Relaxed crystal structures

Li2Sr2HfSe5 (C2/m), relaxed in r2SCAN:
{"group": "C2/m", "cell": {"a": 13.752, "b": 4.058, "c": 10.198, "beta": 120.54}, "sites": [["Li", "4i", 0.4122, 0, 0.6605], ["Sr", "4i", 0.1675, 0, 0.7309], ["Hf", "2a", 0, 0, 0], ["Se", "2d", 0, 0.5, 0.5], ["Se", "4i", 0.1679, 0, 0.2854], ["Se", "4i", 0.3956, 0, 0.0637]]}

LiMgAlSe3 (Cm), relaxed in r2SCAN:
{"group": "Cm", "cell": {"a": 13.607, "b": 4.016, "c": 5.894, "beta": 115.66}, "sites": [["Li", "2a", 0, 0, 0], ["Mg", "2a", 0.3331, 0, 0.3247], ["Al", "2a", 0.662, 0, 0.6377], ["Se", "2a", 0.1644, 0, 0.8837], ["Se", "2a", 0.5049, 0, 0.2564], ["Se", "2a", 0.8255, 0, 0.5842]]}

LiIn3As2S2 (P-4m2), relaxed in r2SCAN:
{"group": "P-4m2", "cell": {"a": 4.202, "c": 11.572}, "sites": [["Li", "1a", 0, 0, 0], ["In", "1d", 0, 0, 0.5], ["In", "2f", 0.5, 0.5, 0.2303], ["As", "2g", 0, 0.5, 0.3649], ["S", "2g", 0, 0.5, 0.8906]]}

LiSrYS3 (C2/m), relaxed in r2SCAN:
{"group": "C2/m", "cell": {"a": 16.955, "b": 3.966, "c": 8.319, "beta": 104.23}, "sites": [["Li", "4i", 0.0014, 0, 0.7009], ["Sr", "4i", 0.3661, 0, 0.9349], ["Y", "4i", 0.3346, 0, 0.4122], ["S", "2a", 0, 0, 0], ["S", "2d", 0, 0.5, 0.5], ["S", "4i", 0.1676, 0, 0.3593], ["S", "4i", 0.1747, 0, 0.8141]]}

LiSrYS3 (Pnma), relaxed in r2SCAN:
{"group": "Pnma", "cell": {"a": 10.354, "b": 4, "c": 12.969}, "sites": [["Sr", "4c", 0.7801, 0.25, 0.0013], ["Y", "4c", 0.0192, 0.25, 0.7386], ["Li", "4c", 0.2305, 0.25, 0.2271], ["S", "4c", 0.0449, 0.25, 0.122], ["S", "4c", 0.4045, 0.25, 0.1107], ["S", "4c", 0.2644, 0.25, 0.8272]]}

Li2Ga2TeSe3 (C2), relaxed in r2SCAN:
{"group": "C2", "cell": {"a": 12.485, "b": 5.941, "c": 6.062, "beta": 117.65}, "sites": [["Li", "4c", 0.137, 0, 0.8689], ["Ga", "4c", 0.1271, 0.4711, 0.3851], ["Te", "2a", 0, 0.7227, 0], ["Se", "2b", 0, 0.243, 0.5], ["Se", "4c", 0.2495, 0.7251, 0.7231]]}

LiMgAlSe3 (Cc), relaxed in r2SCAN:
{"group": "Cc", "cell": {"a": 12.366, "b": 7.151, "c": 6.604, "beta": 89.95}, "sites": [["Al", "4a", 0, 0.1654, 0.5], ["Li", "4a", 0.1616, 0.3406, 0.0093], ["Mg", "4a", 0.8291, 0.3337, 0.0089], ["Se", "4a", -0.0031, 0.1513, 0.8699], ["Se", "4a", 0.1555, 0.322, 0.3914], ["Se", "4a", 0.8386, 0.3211, 0.3983]]}
